Relaxed point defects in RhTaO4 (P2)

Each is one defect in a periodic cell, named by the atoms that it adds and removes. Nearby atoms may have rearranged, and its site needn't be the most stable one. Unless it was free, the lattice is the bulk crystal's, which may come from another functional.

O in place of one Ta atom (O65Rh16Ta15, charge -2, atomic moments summing to 0.8 μB), loosely relaxed in r2SCAN:
96
Lattice="-9.1996 -5.6837 0.0038 9.1996 -5.6837 -0.0038 -0.0218 -5.6837 10.116" pbc="T T T"
Rh -2.296 -2.062 0.011
Ta -4.699 -4.947 0.081
O 1.033 -9.089 0.773
O -3.498 -6.353 0.821
O 5.73 -6.332 0.821
O -3.433 -3.554 0.848
O -3.415 -9.267 0.872
O -8.082 -6.364 0.866
O 1.048 -6.381 0.882
O 1.206 -3.56 0.867
O 3.364 -7.802 1.61
O -5.698 -5.209 1.593
O -1.074 -10.618 1.695
O -5.783 -7.936 1.713
O -1.235 -7.832 1.723
O -1.086 -4.97 1.697
O 3.496 -4.987 1.661
O -1.197 -2.13 1.729
O 3.032 -8.805 2.368
Rh -4.607 -6.551 2.533
Rh 4.604 -6.488 2.522
Ta -2.232 -3.603 2.498
Ta 2.259 -3.642 2.474
Ta 0.128 -12.028 2.563
Ta -2.282 -9.322 2.562
Ta 0.048 -6.59 2.584
O 5.774 -7.907 3.315
O -7.979 -7.839 3.329
O -3.524 -4.974 3.338
O 1.051 -4.949 3.322
O -3.503 -10.681 3.404
O 1.07 -10.708 3.439
O -3.4 -7.908 3.351
O 1.149 -7.687 3.494
O -1.101 -12.088 4.13
O -1.217 -3.557 4.144
O -5.815 -9.28 4.186
O -1.247 -9.247 4.185
O -5.699 -6.406 4.228
O -1.199 -6.327 4.154
O 3.469 -6.363 4.26
O 3.464 -9.195 4.605
Ta 4.572 -10.574 4.95
Rh 6.892 -7.753 5.005
Rh -0.039 -4.925 5.042
Ta -4.61 -10.67 5.065
Rh -0.045 -10.623 5.077
Rh -6.892 -7.752 5.058
Rh 2.274 -7.762 5.107
Rh -2.351 -7.723 5.073
O -3.475 -12.035 5.846
O 1.069 -12.103 5.946
O -3.43 -9.265 5.936
O 5.861 -9.308 5.912
O -8.011 -9.244 5.914
O 1.027 -6.387 5.94
O -3.539 -6.339 5.921
O 1.154 -9.252 5.971
O -5.728 -10.673 6.716
O -1.223 -13.51 6.768
O 3.511 -10.726 6.752
O -1.16 -10.645 6.81
O -5.81 -7.889 6.805
O 3.395 -7.888 6.828
O -1.258 -7.821 6.805
O -1.083 -4.986 6.795
Ta -6.942 -9.304 7.521
Ta 2.33 -9.35 7.483
Rh -4.607 -12.188 7.572
Rh 4.586 -12.186 7.613
Ta -0.05 -12.12 7.563
Ta 6.893 -9.309 7.602
Ta -0.036 -6.546 7.608
Ta -2.391 -9.331 7.685
O 1.123 -13.535 8.334
O -3.426 -13.581 8.378
O -8.123 -10.664 8.377
O -3.526 -10.7 8.44
O 1.084 -10.667 8.379
O -3.444 -7.889 8.42
O 1.202 -7.844 8.38
O 5.696 -10.671 8.46
O -1.231 -14.928 9.218
O -1.118 -12.097 9.213
O -5.712 -12.044 9.249
O -5.883 -9.278 9.247
O -1.232 -9.235 9.226
O 3.453 -12.056 9.341
O 3.366 -9.282 9.254
O -1.074 -6.392 9.252
Rh 0.039 -16.205 10.108
Rh 2.169 -13.455 10.078
Rh -2.345 -13.433 10.106
Ta 4.562 -10.664 10.098
Rh -0.032 -10.604 10.1
Rh 2.3 -7.745 10.104

O in place of one Ta atom (O65Rh16Ta15, charge -4, atomic moments summing to 0.9 μB), loosely relaxed in r2SCAN:
96
Lattice="-9.1996 -5.6837 0.0038 9.1996 -5.6837 -0.0038 -0.0218 -5.6837 10.116" pbc="T T T"
Rh 0.013 -10.586 0.007
Rh 2.3 -7.654 0.009
Rh 0.091 -4.993 0.003
Rh 2.317 -2.057 0.008
Ta -4.653 -4.954 0.088
Ta 4.68 -4.886 0.121
O -3.486 -6.375 0.774
O 1.255 -6.276 0.814
O 5.782 -6.328 0.818
O -3.443 -3.546 0.839
O -3.317 -9.222 0.886
O 1.247 -9.224 0.852
O -8.099 -6.387 0.905
O 1.232 -3.552 0.871
O -0.977 -8.035 1.233
O -1.078 -4.785 1.554
O -5.816 -7.917 1.719
O 3.461 -7.852 1.709
O -5.725 -4.976 1.682
O 3.525 -4.964 1.7
O -1.205 -2.077 1.727
O -1.043 -10.585 1.78
Ta -0.016 -12.09 2.526
Ta 2.198 -9.136 2.514
Rh -4.641 -6.515 2.506
Rh 4.672 -6.471 2.544
Ta -2.185 -3.696 2.483
Ta -1.985 -8.818 2.587
Ta 2.173 -3.713 2.557
O -1.159 -6.921 2.975
O 5.822 -7.9 3.319
O -7.998 -7.791 3.329
O -3.526 -4.97 3.341
O 1.128 -10.66 3.362
O -3.382 -10.601 3.366
O -3.528 -7.926 3.412
O 1.255 -7.87 3.442
O 1.084 -4.857 3.449
O -1.088 -12.089 4.176
O -5.775 -9.26 4.202
O 3.399 -9.259 4.209
O -5.752 -6.369 4.228
O -1.231 -3.565 4.156
O -1.151 -9.209 4.279
O 3.512 -6.365 4.251
O -1.431 -6.286 4.295
Ta -4.5 -10.636 4.888
Ta 4.588 -10.655 4.952
Rh 6.883 -7.753 5.03
Rh -0.061 -4.985 5.033
Rh 0.007 -10.615 5.078
Rh -6.9 -7.783 5.054
Rh 2.327 -7.765 5.1
Rh -2.387 -7.773 5.155
O 1.098 -12.123 5.927
O -3.491 -12.015 5.872
O -8.023 -9.28 5.941
O 5.779 -9.294 5.863
O -3.571 -6.351 5.908
O 1.047 -6.446 5.943
O -3.427 -9.339 6
O 1.22 -9.266 5.971
O -5.702 -10.647 6.681
O 3.512 -10.649 6.699
O -1.211 -13.512 6.787
O -1.084 -10.644 6.803
O -5.794 -7.877 6.788
O 3.427 -7.865 6.826
O -1.247 -7.825 6.843
O -1.17 -5.011 6.777
Ta -6.86 -9.34 7.487
Ta 0.022 -12.169 7.559
Rh 4.567 -12.156 7.615
Rh -4.623 -12.138 7.566
Ta 2.337 -9.282 7.551
Ta 6.836 -9.283 7.589
Ta -0.022 -6.46 7.58
Ta -2.338 -9.329 7.697
O -3.497 -13.562 8.287
O 1.224 -13.491 8.376
O 1.146 -10.691 8.367
O -8.137 -10.646 8.374
O -3.436 -7.88 8.406
O 1.185 -7.823 8.366
O -3.525 -10.663 8.489
O 5.662 -10.646 8.476
O -1.227 -14.971 9.143
O -1.079 -12.092 9.171
O -5.845 -9.272 9.242
O -1.194 -9.276 9.248
O -1.086 -6.407 9.245
O -5.746 -11.999 9.284
O 3.525 -11.982 9.348
O 3.407 -9.265 9.275
Rh -2.323 -13.464 9.979
Rh -2.311 -7.757 10.112

Rh in place of one O atom (O63Rh17Ta16, charge +1, atomic moments summing to 2 μB), loosely relaxed in r2SCAN:
96
Lattice="-9.1996 -5.6837 0.0038 9.1996 -5.6837 -0.0038 -0.0218 -5.6837 10.116" pbc="T T T"
Rh 0.012 -10.607 0.011
Rh 2.277 -2.1 0.019
O -3.477 -6.36 0.805
O 5.753 -6.333 0.813
O -3.34 -3.6 0.831
O -3.377 -9.277 0.86
O 1.188 -9.237 0.934
O -8.119 -6.418 0.907
O 1.1 -6.4 0.891
O 1.195 -3.583 0.907
Rh 4.079 -8.302 1.309
O -5.663 -4.867 1.626
O -1.075 -10.655 1.741
O -5.79 -7.85 1.725
O -1.176 -7.779 1.703
O -1.115 -4.956 1.71
O 3.538 -4.956 1.686
O -1.223 -2.194 1.704
Ta -0.071 -12.227 2.491
Rh -4.613 -6.439 2.521
Ta 0 -6.405 2.508
Ta 2.325 -3.582 2.477
Ta 2.128 -9.358 2.619
Ta -2.282 -9.225 2.561
Rh 4.667 -6.43 2.591
Ta -2.278 -3.654 2.663
O 5.819 -7.872 3.335
O -8.009 -7.823 3.332
O -3.407 -7.827 3.305
O 1.273 -7.77 3.307
O 1.105 -4.955 3.33
O 1.084 -10.764 3.357
O -3.519 -4.968 3.41
O -3.442 -10.524 3.48
O -1.162 -9.208 4.143
O -1.071 -6.414 4.148
O -1.106 -12.086 4.159
O 3.39 -9.264 4.191
O -5.81 -9.246 4.199
O -5.73 -6.315 4.231
O -1.175 -3.564 4.195
O 3.49 -6.338 4.262
Ta -4.594 -10.62 5.049
Rh -2.303 -7.737 5.028
Ta 4.575 -10.655 5.118
Rh -0.026 -10.606 5.057
Rh -6.909 -7.736 5.056
Rh 2.32 -7.739 5.082
Rh 6.885 -7.745 5.058
Rh 0.024 -4.935 5.055
O 1.061 -12.08 5.938
O -3.488 -12.024 5.877
O -7.986 -9.264 5.916
O 1.193 -9.251 5.946
O 5.797 -9.267 5.919
O -3.418 -9.226 5.934
O -3.483 -6.348 5.863
O 1.107 -6.403 5.962
O -5.696 -10.665 6.724
O 3.461 -10.67 6.733
O -1.126 -10.63 6.745
O -1.247 -13.499 6.783
O -5.806 -7.868 6.785
O 3.405 -7.896 6.791
O -1.205 -7.796 6.762
O -1.093 -4.959 6.763
Ta -6.914 -9.283 7.513
Rh -4.605 -12.186 7.568
Rh 4.584 -12.17 7.584
Ta -0.031 -12.147 7.565
Ta 2.249 -9.282 7.552
Ta 6.896 -9.295 7.639
Ta -2.287 -9.247 7.593
Ta -0.002 -6.434 7.589
O 1.084 -13.553 8.256
O -3.436 -13.584 8.393
O -8.11 -10.655 8.404
O -3.483 -10.673 8.417
O 1.067 -10.659 8.4
O -3.43 -7.876 8.386
O 1.167 -7.832 8.398
O 5.685 -10.668 8.451
O -1.214 -14.943 9.227
O -1.116 -12.08 9.209
O -5.845 -9.309 9.24
O -1.216 -9.257 9.201
O -1.1 -6.395 9.209
O -5.785 -12.098 9.276
O 3.469 -12.05 9.307
O 3.361 -9.282 9.26
Ta -4.618 -10.8 9.987
Rh 2.188 -13.452 10.082
Rh -2.308 -13.443 10.096
Ta 4.572 -10.656 10.104
Rh -0.029 -10.606 10.111
Rh -2.296 -7.757 10.076

Rh in place of one O atom (O63Rh17Ta16, charge +3), loosely relaxed in r2SCAN:
96
Lattice="-9.1996 -5.6837 0.0038 9.1996 -5.6837 -0.0038 -0.0218 -5.6837 10.116" pbc="T T T"
Rh -0.016 -10.629 -0.001
Ta 4.585 -4.939 0.036
O 1.152 -9.212 0.836
O -3.499 -6.325 0.807
O 5.741 -6.319 0.774
O -3.398 -9.25 0.86
O -8.115 -6.426 0.888
O 1.094 -6.404 0.889
O -3.437 -3.555 0.856
O 1.202 -3.567 0.877
O -1.083 -10.636 1.73
O -5.8 -7.886 1.733
O 3.411 -7.882 1.737
O -1.24 -7.802 1.713
O -5.703 -4.956 1.69
O -1.107 -4.985 1.67
O 3.468 -4.984 1.658
O -1.279 -2.098 1.759
Ta 2.212 -9.286 2.35
Ta 0.009 -12.121 2.511
Rh -4.609 -6.485 2.51
Ta 0.002 -6.494 2.521
Rh 4.608 -6.47 2.462
Ta -2.26 -3.675 2.458
Ta 2.257 -3.586 2.477
Ta -2.318 -9.275 2.585
O -3.428 -7.874 3.337
O 1.144 -7.864 3.284
O -8.022 -7.811 3.338
O 1.051 -4.973 3.328
O -3.533 -10.658 3.391
O 1.151 -10.63 3.351
O 5.74 -7.909 3.391
O -3.528 -4.949 3.381
O -1.192 -9.25 4.148
O -1.121 -6.378 4.129
O -1.218 -3.512 4.096
O -1.069 -12.039 4.156
O -5.839 -9.315 4.206
O 3.598 -6.513 4.241
O -5.753 -6.346 4.233
Rh 4.51 -8.166 4.975
Rh -2.264 -7.754 5.029
Rh 2.137 -7.731 5.034
Rh 7.035 -7.72 5.037
Rh -0.081 -4.883 5.034
Ta 4.667 -10.849 5.077
Rh 0.013 -10.592 5.06
Ta -4.542 -10.514 5.111
Rh -6.933 -7.76 5.075
O -3.438 -11.961 5.888
O 5.875 -9.303 5.874
O -8.044 -9.244 5.944
O -3.377 -9.23 5.91
O -3.404 -6.388 5.937
O 0.907 -6.368 5.914
O 1.075 -12.085 5.952
O 1.199 -9.252 5.961
O 3.434 -7.891 6.639
O -5.736 -10.677 6.689
O 3.511 -10.64 6.69
O -1.191 -13.547 6.798
O -1.09 -10.65 6.776
O -5.8 -7.894 6.778
O -1.215 -7.839 6.794
O -1.151 -4.957 6.782
Ta -6.939 -9.285 7.516
Rh -4.62 -12.151 7.591
Ta -0.045 -12.189 7.569
Rh 4.576 -12.184 7.599
Ta 2.238 -9.369 7.588
Ta -0.03 -6.441 7.594
Ta -2.26 -9.279 7.689
Ta 6.892 -9.32 7.734
O 1.274 -7.795 8.321
O -3.435 -13.552 8.361
O 1.204 -13.487 8.386
O 1.093 -10.674 8.402
O -8.143 -10.645 8.398
O -3.443 -7.899 8.39
O -3.527 -10.658 8.452
O 5.662 -10.672 8.454
O -1.111 -12.081 9.21
O -5.848 -9.265 9.244
O 3.4 -9.239 9.22
O -1.116 -6.422 9.234
O -1.211 -14.923 9.269
O -5.759 -12.027 9.295
O 3.465 -12.015 9.293
O -1.195 -9.243 9.251
Rh -2.345 -13.411 10.105
Rh 2.295 -13.414 10.108
Ta -4.65 -10.641 10.081
Rh -0.003 -10.621 10.108
Rh 2.293 -7.751 10.111
Rh -2.343 -7.735 10.103

Rh in place of one O atom (O63Rh17Ta16, charge +5), loosely relaxed in r2SCAN:
96
Lattice="-9.1996 -5.6837 0.0038 9.1996 -5.6837 -0.0038 -0.0218 -5.6837 10.116" pbc="T T T"
Ta 4.62 -4.964 0.077
O 1.14 -9.204 0.793
O 5.74 -6.355 0.807
O -3.501 -6.327 0.806
O -3.386 -9.255 0.857
O -8.132 -6.425 0.868
O 1.1 -6.396 0.884
O -3.428 -3.556 0.864
O 1.189 -3.56 0.87
O -1.079 -10.648 1.72
O -5.813 -7.884 1.722
O 3.401 -7.889 1.732
O -1.228 -7.812 1.712
O -5.7 -4.971 1.673
O -1.102 -4.997 1.689
O 3.459 -4.989 1.663
O -1.297 -2.121 1.779
Ta 2.202 -9.322 2.285
Ta -0.006 -12.15 2.49
Rh -4.612 -6.493 2.503
Ta 0.02 -6.524 2.51
Rh 4.583 -6.477 2.479
Ta -2.282 -3.712 2.47
Ta 2.245 -3.588 2.463
Ta -2.31 -9.283 2.587
O 1.148 -10.634 3.334
O -3.417 -7.878 3.331
O 1.182 -7.886 3.303
O -8.028 -7.807 3.338
O 1.049 -4.974 3.336
O -3.531 -10.668 3.387
O 5.706 -7.913 3.415
O -3.554 -4.948 3.395
O -1.171 -9.247 4.145
O -1.087 -6.378 4.134
O -1.238 -3.523 4.129
O -1.061 -12.032 4.181
O -5.844 -9.291 4.203
O -5.751 -6.335 4.23
O 3.553 -6.483 4.253
Rh 4.473 -8.09 5.023
Rh -2.242 -7.754 5.021
Rh 7.005 -7.71 5.032
Rh -0.057 -4.877 5.033
Ta 4.664 -10.859 5.102
Rh 0.034 -10.587 5.053
Ta -4.553 -10.47 5.089
Rh -6.937 -7.74 5.071
Rh 2.09 -7.735 5.09
O 1.075 -12.068 5.947
O -3.476 -11.969 5.88
O 1.234 -9.261 5.9
O 5.832 -9.279 5.876
O -8.041 -9.221 5.94
O -3.361 -9.227 5.901
O -3.394 -6.396 5.932
O 0.98 -6.299 5.891
O -5.719 -10.672 6.688
O 3.494 -10.636 6.706
O 3.404 -7.883 6.689
O -1.215 -13.543 6.789
O -1.065 -10.649 6.763
O -5.793 -7.889 6.767
O -1.162 -7.838 6.766
O -1.149 -4.954 6.776
Ta -6.921 -9.287 7.508
Ta -0.049 -12.22 7.575
Rh 4.58 -12.19 7.604
Rh -4.621 -12.144 7.604
Ta -0.06 -6.431 7.618
Ta 2.273 -9.389 7.685
Ta -2.238 -9.291 7.662
Ta 6.877 -9.319 7.74
O 1.248 -7.811 8.295
O -3.44 -13.55 8.374
O 1.215 -13.484 8.377
O -3.501 -10.66 8.44
O 1.077 -10.678 8.406
O -8.136 -10.649 8.381
O -3.406 -7.891 8.368
O 5.657 -10.676 8.466
O -1.111 -12.077 9.212
O -5.836 -9.255 9.238
O 3.412 -9.242 9.247
O -1.13 -6.419 9.23
O -1.208 -14.913 9.258
O -5.768 -12.022 9.297
O 3.486 -12.016 9.293
O -1.205 -9.242 9.251
Rh -0.038 -16.306 10.095
Rh -2.342 -13.409 10.106
Rh 2.3 -13.406 10.094
Ta -4.635 -10.642 10.054
Rh -0.016 -10.619 10.11
Rh -2.341 -7.749 10.106
Rh 2.281 -7.744 10.104

Rh in place of one O atom (O63Rh17Ta16, charge -1), loosely relaxed in r2SCAN:
96
Lattice="-9.1996 -5.6837 0.0038 9.1996 -5.6837 -0.0038 -0.0218 -5.6837 10.116" pbc="T T T"
Rh 2.329 -7.826 0.012
Rh 2.3 -2.068 0.005
Ta 4.593 -5.018 0.052
O -3.503 -6.322 0.81
O 5.825 -6.319 0.794
O -3.241 -3.636 0.798
O -3.395 -9.264 0.881
O 1.15 -9.24 0.88
O -8.136 -6.41 0.895
O 1.137 -6.429 0.916
O 1.207 -3.569 0.888
O -5.779 -4.999 1.636
O -1.084 -10.629 1.746
O -5.798 -7.856 1.726
O -1.2 -7.757 1.698
O -1.08 -4.945 1.712
O 3.487 -4.941 1.68
O -1.208 -2.174 1.711
Rh 4.02 -8.528 1.781
Ta -0.061 -12.176 2.502
Rh -4.631 -6.449 2.517
Ta 0.007 -6.416 2.493
Rh 4.68 -6.389 2.513
Ta 2.292 -3.569 2.492
Ta 2.028 -9.298 2.574
Ta -2.299 -9.207 2.588
Ta -2.273 -3.646 2.604
O 5.785 -7.867 3.29
O -8.039 -7.832 3.337
O -3.398 -7.793 3.314
O 1.091 -4.949 3.336
O 1.092 -10.811 3.415
O 1.169 -7.763 3.379
O -3.544 -4.939 3.39
O -3.445 -10.457 3.511
O -1.107 -6.387 4.139
O -1.13 -12.085 4.152
O -5.824 -9.246 4.193
O -1.152 -9.197 4.152
O -5.742 -6.343 4.241
O 3.484 -6.349 4.223
O -1.203 -3.566 4.177
O 3.315 -9.31 4.283
Rh 6.862 -7.756 5.038
Rh -2.312 -7.733 5.041
Rh -0.011 -4.927 5.048
Ta -4.62 -10.656 5.051
Ta 4.535 -10.651 5.089
Rh -0.038 -10.615 5.074
Rh -6.931 -7.744 5.062
Rh 2.294 -7.744 5.093
O 1.04 -12.093 5.949
O -3.502 -12.031 5.863
O -8.023 -9.259 5.915
O 5.775 -9.269 5.918
O -3.431 -9.228 5.946
O -3.498 -6.339 5.864
O 1.178 -9.257 5.976
O 1.081 -6.391 5.953
O 3.462 -10.675 6.748
O -5.734 -10.649 6.71
O -1.273 -13.496 6.777
O -1.154 -10.633 6.76
O -5.826 -7.859 6.787
O 3.394 -7.887 6.792
O -1.227 -7.811 6.78
O -1.122 -4.955 6.767
Ta -6.957 -9.252 7.525
Rh -4.63 -12.164 7.574
Rh 4.588 -12.169 7.589
Ta -0.054 -12.147 7.578
Ta -2.34 -9.29 7.624
Ta 2.269 -9.277 7.571
Ta 6.851 -9.289 7.643
Ta -0.028 -6.445 7.565
O 1.066 -13.536 8.271
O -3.462 -13.564 8.394
O -3.532 -10.663 8.44
O 1.071 -10.669 8.391
O -8.141 -10.649 8.396
O -3.428 -7.872 8.394
O 1.173 -7.811 8.392
O 5.662 -10.655 8.458
O -1.249 -14.928 9.225
O -1.136 -12.073 9.22
O -5.83 -9.296 9.177
O -1.192 -9.263 9.191
O -1.116 -6.384 9.19
O 3.508 -12.08 9.331
O -5.75 -12.036 9.283
O 3.372 -9.285 9.258
Rh -0.045 -16.286 10.112
Rh -2.35 -13.42 10.107
Ta -4.67 -10.638 10.099
Rh -0.009 -10.615 10.11
Rh -2.271 -7.758 10.069

Rh in place of one O atom (O63Rh17Ta16, charge +2, atomic moments summing to 1 μB), loosely relaxed in r2SCAN:
96
Lattice="-9.1996 -5.6837 0.0038 9.1996 -5.6837 -0.0038 -0.0218 -5.6837 10.116" pbc="T T T"
Rh -0.01 -10.625 0.001
Rh 0.004 -4.923 0.003
Rh 2.271 -2.087 0.024
O -3.473 -6.322 0.8
O 5.778 -6.279 0.805
O -3.372 -9.266 0.863
O 1.218 -9.249 0.887
O -8.143 -6.411 0.928
O 1.142 -6.407 0.861
O 1.217 -3.595 0.915
O -3.563 -3.464 0.896
Rh 3.969 -8.101 1.528
O -5.743 -5.017 1.604
O -5.788 -7.868 1.718
O -1.143 -7.791 1.685
O -1.105 -4.987 1.709
O 3.612 -4.938 1.689
O -1.245 -2.24 1.68
O -1.067 -10.688 1.757
Ta -0.121 -12.308 2.496
Rh -4.611 -6.477 2.514
Ta 0.088 -6.472 2.508
Ta 2.356 -3.603 2.483
Ta 2.107 -9.613 2.559
Ta -2.246 -9.209 2.56
Rh 4.836 -6.336 2.6
Ta -2.273 -3.731 2.65
O 1.393 -7.843 3.2
O -8.014 -7.851 3.324
O 5.887 -7.867 3.335
O -3.375 -7.817 3.292
O 1.118 -4.989 3.324
O 1.014 -10.824 3.441
O -3.53 -4.997 3.401
O -3.42 -10.47 3.541
O 3.417 -9.232 4.062
O -1.018 -6.456 4.135
O -1.111 -12.095 4.186
O -5.813 -9.246 4.21
O -1.145 -9.203 4.155
O -5.75 -6.315 4.216
O 3.559 -6.319 4.24
O -1.2 -3.576 4.186
Rh -2.292 -7.734 5.024
Rh 2.351 -7.742 5.021
Rh 0.023 -4.952 5.045
Ta 4.565 -10.656 5.117
Ta -4.59 -10.61 5.111
Rh -0.057 -10.615 5.099
Rh 6.888 -7.751 5.076
Rh -6.922 -7.735 5.056
O -3.499 -6.343 5.834
O -3.471 -12.021 5.897
O -8.017 -9.253 5.914
O 5.774 -9.264 5.912
O 1.195 -9.231 5.91
O 1.117 -6.418 5.942
O 1.056 -12.091 5.956
O -3.416 -9.198 5.953
O -5.72 -10.663 6.744
O 3.438 -10.656 6.713
O -1.107 -4.965 6.746
O -1.23 -13.486 6.8
O -1.14 -10.612 6.795
O -5.819 -7.865 6.779
O 3.402 -7.886 6.771
O -1.22 -7.799 6.772
Ta -6.945 -9.273 7.5
Ta 2.231 -9.255 7.52
Rh -4.612 -12.184 7.578
Rh 4.571 -12.155 7.566
Ta -0.033 -12.115 7.58
Ta 6.907 -9.278 7.618
Ta -2.31 -9.238 7.634
Ta -0.005 -6.441 7.564
O 1.127 -13.507 8.318
O -3.437 -13.58 8.395
O -3.507 -10.658 8.435
O 5.692 -10.665 8.425
O -8.14 -10.643 8.391
O 1.07 -10.629 8.399
O -3.456 -7.848 8.388
O 1.162 -7.822 8.399
O -1.229 -14.945 9.223
O -1.115 -12.074 9.221
O -5.858 -9.312 9.217
O -1.256 -9.266 9.247
O 3.359 -9.253 9.249
O -1.103 -6.421 9.209
O -5.793 -12.084 9.277
O 3.492 -12.046 9.306
Ta -4.657 -10.761 9.999
Rh 2.269 -13.481 10.068
Rh -2.31 -13.427 10.096
Ta 4.579 -10.588 10.053
Rh -2.346 -7.739 10.086

Rh in place of one O atom (O63Rh17Ta16, charge +4, atomic moments summing to 1 μB), loosely relaxed in r2SCAN:
96
Lattice="-9.1996 -5.6837 0.0038 9.1996 -5.6837 -0.0038 -0.0218 -5.6837 10.116" pbc="T T T"
Ta 4.61 -4.958 0.065
O 1.141 -9.208 0.796
O -3.501 -6.327 0.807
O 5.744 -6.338 0.795
O -3.391 -9.253 0.857
O -8.131 -6.427 0.879
O 1.099 -6.403 0.887
O -3.433 -3.559 0.861
O 1.192 -3.565 0.875
O -1.081 -10.642 1.722
O -5.808 -7.887 1.729
O 3.407 -7.888 1.731
O -1.23 -7.806 1.713
O -5.701 -4.966 1.677
O -1.105 -4.995 1.686
O 3.461 -4.985 1.661
O -1.292 -2.11 1.772
Ta 2.203 -9.311 2.292
Ta -0.003 -12.133 2.508
Rh -4.613 -6.488 2.507
Ta 0.017 -6.51 2.518
Rh 4.592 -6.474 2.472
Ta -2.27 -3.694 2.467
Ta 2.246 -3.585 2.471
Ta -2.311 -9.278 2.587
O 1.154 -10.629 3.338
O -3.421 -7.876 3.331
O 1.176 -7.882 3.296
O -8.027 -7.809 3.339
O 1.053 -4.976 3.333
O -3.533 -10.663 3.388
O 5.711 -7.914 3.406
O -3.544 -4.949 3.392
O -1.178 -9.248 4.143
O -1.094 -6.383 4.135
O -1.234 -3.519 4.114
O -1.069 -12.035 4.169
O -5.842 -9.302 4.204
O 3.567 -6.495 4.249
O -5.752 -6.34 4.233
Rh 4.476 -8.125 5.002
Rh -2.251 -7.754 5.021
Rh 7.01 -7.716 5.033
Rh -0.067 -4.877 5.035
Ta 4.668 -10.86 5.093
Rh 0.029 -10.588 5.054
Ta -4.545 -10.485 5.096
Rh -6.936 -7.75 5.074
Rh 2.105 -7.731 5.079
O -3.465 -11.961 5.887
O 1.227 -9.253 5.932
O 5.841 -9.288 5.876
O -8.044 -9.229 5.944
O -3.366 -9.227 5.904
O -3.395 -6.394 5.933
O 0.964 -6.312 5.909
O 1.074 -12.078 5.951
O -5.722 -10.671 6.689
O 3.5 -10.637 6.7
O 3.417 -7.887 6.676
O -1.209 -13.544 6.79
O -1.073 -10.647 6.766
O -5.794 -7.891 6.77
O -1.179 -7.838 6.772
O -1.153 -4.955 6.779
Ta -6.926 -9.285 7.509
Ta -0.05 -12.207 7.567
Rh 4.581 -12.186 7.599
Rh -4.622 -12.144 7.602
Ta -0.047 -6.434 7.607
Ta 2.262 -9.386 7.655
Ta -2.245 -9.284 7.671
Ta 6.881 -9.319 7.736
O 1.258 -7.806 8.306
O -3.44 -13.551 8.37
O 1.212 -13.483 8.378
O -3.509 -10.659 8.443
O 1.083 -10.679 8.407
O -8.138 -10.646 8.387
O -3.42 -7.895 8.375
O 5.659 -10.673 8.462
O -1.111 -12.081 9.208
O -5.839 -9.259 9.239
O -1.201 -9.245 9.249
O 3.408 -9.24 9.236
O -1.122 -6.427 9.228
O -1.211 -14.918 9.259
O -5.769 -12.022 9.3
O 3.48 -12.013 9.289
Rh -0.043 -16.313 10.1
Rh -2.342 -13.409 10.105
Rh 2.301 -13.407 10.097
Ta -4.637 -10.643 10.06
Rh -0.015 -10.622 10.112
Rh -2.342 -7.747 10.106
Rh 2.283 -7.746 10.111

Rh in place of one Ta atom (O64Rh17Ta15, charge -2), loosely relaxed in r2SCAN:
96
Lattice="-9.1996 -5.6837 0.0038 9.1996 -5.6837 -0.0038 -0.0218 -5.6837 10.116" pbc="T T T"
Rh 2.316 -7.762 0.008
Rh -2.357 -7.702 0.005
Rh 0.014 -4.916 0.002
O 5.722 -6.343 0.806
O -3.417 -9.258 0.87
O 1.197 -9.246 0.884
O -8.096 -6.389 0.891
O 1.092 -6.4 0.9
O -3.437 -6.279 0.909
O -3.371 -3.574 0.887
O 1.236 -3.565 0.884
O -1.105 -10.645 1.72
O -5.776 -7.872 1.729
O 3.435 -7.895 1.714
O -1.22 -7.803 1.731
O -5.685 -5.012 1.712
O -1.035 -4.964 1.74
O 3.5 -4.983 1.658
O -1.198 -2.127 1.708
Ta 2.361 -9.347 2.424
Ta 0.003 -12.138 2.509
Rh -4.591 -6.482 2.532
Ta 0.025 -6.49 2.547
Rh 4.606 -6.491 2.528
Ta -2.318 -3.618 2.511
Ta 2.299 -3.593 2.481
Ta -2.311 -9.276 2.578
O 1.091 -10.652 3.331
O -3.415 -7.884 3.335
O 5.806 -7.883 3.332
O -8.008 -7.818 3.325
O 1.228 -7.831 3.316
O 1.112 -4.969 3.346
O -3.511 -10.654 3.393
O -3.486 -4.975 3.41
O -1.086 -12.094 4.149
O -1.216 -3.572 4.147
O -5.8 -9.264 4.189
O -1.211 -9.253 4.162
O 3.38 -9.266 4.19
O -1.09 -6.415 4.162
O 3.479 -6.354 4.242
O -5.754 -6.349 4.272
Ta 4.586 -10.669 5.027
Rh 6.901 -7.761 5.034
Ta -4.608 -10.669 5.084
Rh -0.011 -10.609 5.055
Rh -6.923 -7.762 5.077
Rh -2.315 -7.759 5.052
Rh 2.293 -7.759 5.058
Rh -0.01 -4.915 5.055
O -3.468 -12.032 5.842
O -3.401 -9.267 5.921
O 1.188 -9.252 5.949
O 5.78 -9.266 5.921
O -3.501 -6.354 5.868
O 1.069 -6.416 5.949
O 1.064 -12.094 5.962
O -8.006 -9.255 5.967
O -5.732 -10.657 6.706
O 3.491 -10.653 6.718
O -1.214 -13.502 6.791
O -1.112 -10.652 6.78
O -5.829 -7.884 6.779
O 3.393 -7.884 6.776
O -1.25 -7.831 6.795
O -1.133 -4.969 6.764
Ta 2.29 -9.276 7.533
Rh -4.63 -12.167 7.584
Rh 4.572 -12.176 7.578
Ta -0.025 -12.138 7.602
Ta -6.903 -9.303 7.604
Ta 6.879 -9.277 7.627
Ta -0.047 -6.49 7.564
Ta -2.382 -9.347 7.687
O -3.446 -13.556 8.387
O 1.177 -13.494 8.403
O -3.534 -10.697 8.402
O 5.679 -10.668 8.448
O -8.186 -10.647 8.374
O 1.085 -10.645 8.39
O -3.458 -7.895 8.397
O 1.198 -7.803 8.381
O -1.258 -14.933 9.226
O -1.125 -12.072 9.224
O -5.784 -11.963 9.206
O -5.849 -9.256 9.228
O 3.396 -9.257 9.24
O -1.218 -9.245 9.226
O -1.115 -6.4 9.21
O 3.456 -12.027 9.3
Rh -0.036 -16.285 10.109
Ta 4.578 -10.652 10.111
Rh -4.62 -10.63 10.114
Rh -2.337 -7.762 10.104
Rh 2.336 -7.703 10.106
